Relaxed crystal structures

Rb2TeO3 (C2/m), relaxed in r2SCAN+rVV10:
{"group": "C2/m", "cell": {"a": 11.478, "b": 6.394, "c": 7.423, "beta": 93.75}, "sites": [["Rb", "2a", 0, 0, 0], ["Rb", "2c", 0, 0, 0.5], ["Rb", "4i", 0.3215, 0, 0.3667], ["Te", "4i", 0.3368, 0, 0.8487], ["O", "4i", 0.1821, 0, 0.7598], ["O", "8j", 0.107, 0.2766, 0.2796]]}

Rb2SnO3 (Cmcm), relaxed in r2SCAN+rVV10:
{"group": "Cmcm", "cell": {"a": 10.568, "b": 7.424, "c": 5.74}, "sites": [["Rb", "8g", 0.1606, 0.1436, 0.25], ["Sn", "4c", 0, 0.5869, 0.25], ["O", "4c", 0, 0.8473, 0.25], ["O", "8e", 0.3735, 0, 0]]}

Rb2PbO3 (Cmc21), relaxed in r2SCAN+rVV10:
{"group": "Cmc2_1", "cell": {"a": 10.824, "b": 7.363, "c": 6.012}, "sites": [["Rb", "8b", 0.1623, 0.6444, 0.255], ["Pb", "4a", 0, 0.0942, 0.2784], ["O", "8b", 0.1308, 0.0208, 1.0185], ["O", "4a", 0, 0.3632, 0.3518]]}

Ba2SrO3 (I4/mmm), relaxed in r2SCAN+rVV10:
{"group": "I4/mmm", "cell": {"a": 3.82, "c": 16.228}, "sites": [["Sr", "2a", 0, 0, 0], ["Ba", "4e", 0, 0, 0.3365], ["O", "2b", 0, 0, 0.5], ["O", "4e", 0, 0, 0.1568]]}

Ba2SrO3 (Immm), relaxed in r2SCAN+rVV10:
{"group": "Immm", "cell": {"a": 3.795, "b": 11.507, "c": 5.394}, "sites": [["Sr", "2a", 0, 0, 0], ["Ba", "4g", 0, 0.3343, 0], ["O", "2c", 0.5, 0.5, 0], ["O", "4h", 0, 0.3461, 0.5]]}

Sr2PbO3 (Immm), relaxed in r2SCAN+rVV10:
{"group": "Immm", "cell": {"a": 3.648, "b": 10.956, "c": 5.137}, "sites": [["Pb", "2a", 0, 0, 0], ["Sr", "4g", 0, 0.3347, 0], ["O", "2c", 0.5, 0.5, 0], ["O", "4h", 0, 0.3255, 0.5]]}

Ba2PbO3 (Immm), relaxed in r2SCAN+rVV10:
{"group": "Immm", "cell": {"a": 3.827, "b": 11.467, "c": 5.399}, "sites": [["Pb", "2a", 0, 0, 0], ["Ba", "4g", 0, 0.3356, 0], ["O", "2c", 0.5, 0.5, 0], ["O", "4h", 0, 0.3377, 0.5]]}

Sr2PbO3 (Imm2), relaxed in r2SCAN+rVV10:
{"group": "Imm2", "cell": {"a": 3.63, "b": 10.879, "c": 5.229}, "sites": [["Sr", "4d", 0, 0.3348, 0], ["Pb", "2a", 0, 0, 0.0036], ["O", "2a", 0, 0, 0.4246], ["O", "4d", 0, 0.3235, 0.5093]]}

Sr2PbO3 (Imm2), relaxed in r2SCAN+rVV10:
{"group": "Imm2", "cell": {"a": 3.653, "b": 15.328, "c": 3.691}, "sites": [["Sr", "4d", 0, 0.3352, 0], ["Pb", "2a", 0, 0, 0.0089], ["O", "2b", 0, 0.5, 0.114], ["O", "4d", 0, 0.1702, 0.9919]]}

Sr2PbO3 (Cm), relaxed in r2SCAN:
{"group": "Cm", "cell": {"a": 6.376, "b": 10.926, "c": 3.651, "beta": 124.42}, "sites": [["Pb", "2a", 0.004, 0, 0.054], ["Sr", "4b", -0.0028, 0.3343, 0.0147], ["O", "2a", 0.4225, 0, 0.444], ["O", "4b", 0.5081, 0.3231, 0.5195]]}

Sr2PbO3 (P-3m1), relaxed in r2SCAN:
{"group": "P-3m1", "cell": {"a": 3.661, "c": 8.978}, "sites": [["Sr", "2d", "1/3", "2/3", 0.3343], ["Pb", "1a", 0, 0, 0], ["O", "1b", 0, 0, 0.5], ["O", "2d", "1/3", "2/3", 0.8236]]}

Sr2PbO3 (C2), relaxed in r2SCAN:
{"group": "C2", "cell": {"a": 11.503, "b": 5.269, "c": 7.294, "beta": 107.78}, "sites": [["Pb", "4c", 0.1609, 0.99, 0.3191], ["Sr", "4c", 0.1696, -0.0077, 0.827], ["Sr", "2a", 0, 0.4948, 0], ["Sr", "2b", 0, 0.4959, 0.5], ["O", "2a", 0, -0.007, 0], ["O", "2b", 0, -0.0127, 0.5], ["O", "4c", 0.3431, 0.07, 0.6831], ["O", "4c", 0.3365, -0.0184, 0.1617]]}

Ba2PbO3 (Cm), relaxed in r2SCAN:
{"group": "Cm", "cell": {"a": 6.713, "b": 11.282, "c": 3.89, "beta": 123.16}, "sites": [["Pb", "2a", 0.01, 0, 0.08], ["Ba", "4b", 0.0009, 0.3352, -0.036], ["O", "2a", 0.3913, 0, 0.3678], ["O", "4b", 0.5179, 0.3285, 0.4579]]}

Ba2PbO3 (Cm), relaxed in r2SCAN+rVV10:
{"group": "Cm", "cell": {"a": 6.682, "b": 11.217, "c": 3.852, "beta": 123.39}, "sites": [["Pb", "2a", 0.01, 0, 0.078], ["Ba", "4b", 0.0072, 0.3359, -0.0202], ["O", "2a", 0.3933, 0, 0.3758], ["O", "4b", 0.5196, 0.3292, 0.4709]]}

Ba2PbO3 (C2), relaxed in r2SCAN:
{"group": "C2", "cell": {"a": 11.841, "b": 5.701, "c": 7.636, "beta": 105.79}, "sites": [["Pb", "4c", 0.1532, 0.99, 0.287], ["Ba", "4c", 0.1712, 0.9846, 0.8043], ["Ba", "2a", 0, 0.4861, 0], ["Ba", "2b", 0, 0.4914, 0.5], ["O", "2a", 0, 0.9888, 0], ["O", "2b", 0, 0.995, 0.5], ["O", "4c", 0.3542, 0.1166, 0.6937], ["O", "4c", 0.3264, 0.9602, 0.1655]]}

Sr2PbO3 (C2), relaxed in r2SCAN+rVV10:
{"group": "C2", "cell": {"a": 11.538, "b": 5.222, "c": 7.283, "beta": 108.14}, "sites": [["Sr", "4c", 0.1585, 0, 0.0791], ["Sr", "4c", 0.1698, 0.0029, 0.5849], ["Pb", "4c", 0.0215, 0.4983, 0.758], ["O", "4c", 0.0032, 0.0769, 0.7435], ["O", "4c", 0.1752, 0.4907, 0.0691], ["O", "4c", 0.1835, 0.4923, 0.6087]]}
